Relaxed surfaces of Y2CuLiSe4 (Pmc21)

Miller indices refer to the conventional cell with roughly a = 4.1 Å, b = 6.6 Å, c = 14.2 Å. A slab's termination, or an adsorbate's site, needn't be the most stable one. Unless it was free, the lattice is the bulk crystal's, which may come from another functional.

A (010) slab (4 Cu, 4 Li, 16 Se and 8 Y atoms), relaxed in r2SCAN:
32
Lattice="4.1314 0 0 0 14.0846 0 0 0 30.0713" pbc="T T F"
Cu 0 0.671 8.156
Se 2.066 13.513 8.37
Se 0 2.962 8.536
Y 2.066 1.988 10.071
Y 0 12.439 10.092
Li 2.066 6.308 10.763
Se 2.066 11.036 11.313
Se 0 7.503 11.717
Se 0 0.521 11.812
Se 2.066 4.095 11.918
Li 2.066 13.245 12.669
Y 2.066 8.888 13.244
Y 0 5.159 13.453
Cu 0 0.746 14.315
Se 0 10 14.79
Se 2.066 6.563 14.959
Se 2.066 13.605 15.112
Se 0 2.957 15.282
Cu 0 7.788 15.756
Y 0 12.201 16.619
Y 2.066 1.846 16.828
Li 2.066 6.202 17.402
Se 2.066 11.137 18.154
Se 0 7.563 18.26
Se 0 0.461 18.354
Se 2.066 3.994 18.758
Li 2.066 13.35 19.308
Y 0 5.397 19.979
Y 2.066 9.03 20.001
Se 0 10.004 21.535
Se 2.066 6.471 21.702
Cu 0 7.713 21.915

A (011) slab (4 Cu, 4 Li, 16 Se and 8 Y atoms), relaxed in r2SCAN with the first 14 atoms held:
32
Lattice="4.1314 0 0 0 15.563 0 0 0 26.5433" pbc="T T F"
Y 0 3.193 10.96
Y 0 11.038 11.093
Se 0 6.116 11.542
Se 2.066 12.952 11.84
Cu 0 14.4 12.105
Se 2.066 2.86 12.787
Li 2.066 5.342 12.902
Se 0 9.783 13.642
Cu 0 7.376 13.716
Li 2.066 13.73 14.191
Se 0 15.27 14.463
Se 2.066 6.656 15.001
Y 2.066 1.632 15.316
Y 2.066 9.504 15.507
Se 0 6.956 7.624
Li 2.066 10.948 8.079
Cu 0 4.715 8.286
Se 0 12.538 8.438
Se 2.066 3.681 8.96
Y 2.066 6.677 9.434
Y 2.066 14.266 9.462
Se 2.066 9.507 10.077
Se 0 0.391 10.223
Se 0 3.243 16.246
Se 2.066 12.306 16.332
Y 0 14.012 16.957
Y 0 6.118 17.126
Se 0 9.035 17.488
Cu 0 1.419 17.702
Se 2.066 0.2 18.017
Li 2.066 8.262 18.809
Se 2.066 5.825 18.882

A (021) slab (8 Cu, 8 Li, 32 Se and 16 Y atoms), relaxed in r2SCAN with the first 38 atoms held:
64
Lattice="4.1314 0 0 0 28.9367 0 0 0 31.2908" pbc="T T F"
Se 2.066 1.837 11.98
Se 2.066 13.808 12.251
Y 0 22.159 12.287
Se 0 27.172 12.536
Li 2.066 8.925 12.653
Li 2.066 16.212 12.877
Y 2.066 4.518 13.065
Se 0 10.376 13.238
Se 2.066 23.877 13.414
Y 0 0.801 13.754
Cu 0 25.239 13.973
Cu 0 18.033 14.095
Se 2.066 7.052 14.284
Y 2.066 12.082 14.471
Se 0 20.404 14.52
Se 0 3.539 14.929
Se 2.066 17.063 15.203
Se 2.066 0.097 15.473
Y 0 8.448 15.509
Se 0 13.461 15.759
Li 2.066 24.151 15.875
Li 2.066 2.501 16.099
Y 2.066 19.744 16.288
Se 0 25.602 16.46
Se 2.066 10.166 16.636
Y 0 16.027 16.977
Cu 0 11.528 17.196
Cu 0 4.322 17.317
Se 2.066 22.277 17.507
Se 0 6.693 17.743
Y 2.066 27.308 17.693
Se 0 18.765 18.152
Se 2.066 3.352 18.425
Se 2.066 15.323 18.696
Y 0 23.673 18.732
Se 0 28.686 18.981
Li 2.066 10.44 19.098
Li 2.066 17.727 19.322
Se 0 18.872 7.985
Cu 0 16.551 8.197
Se 2.066 15.403 8.715
Li 2.066 22.785 9.352
Y 2.066 18.294 9.701
Se 0 24.202 10.039
Y 0 14.757 10.658
Se 2.066 20.876 10.943
Se 0 5.226 11.336
Y 2.066 25.709 11.41
Cu 0 2.915 11.459
Se 0 17.325 11.724
Y 2.066 5.973 19.493
Se 0 11.943 19.648
Cu 0 26.542 19.937
Se 2.066 25.231 20.019
Y 0 2.418 20.42
Se 2.066 8.584 20.882
Y 2.066 13.718 21.029
Se 0 5.137 21.374
Y 0 10.174 21.786
Se 2.066 1.716 22.055
Se 0 15.052 22.264
Li 2.066 4.124 22.511
Se 2.066 11.643 23.241
Cu 0 12.901 23.167

A (001) slab (2 Cu, 2 Li, 8 Se and 4 Y atoms), relaxed in r2SCAN with the first 4 atoms held:
16
Lattice="4.1314 0 0 0 6.6206 0 0 0 28.2438" pbc="T T F"
Y 0 4.892 12.473
Se 2.066 6.404 13.551
Se 0 3.119 14.692
Y 2.066 1.549 15.739
Se 0 3.478 7.631
Y 2.066 4.81 8.822
Cu 0 2.524 9.819
Se 0 0 10.019
Se 2.066 3.311 11.145
Li 2.066 0.853 11.302
Cu 0 4.007 16.92
Se 0 6.517 17.069
Se 2.066 3.197 18.126
Li 2.066 5.646 18.459
Y 0 1.502 19.405
Se 2.066 0.249 20.627
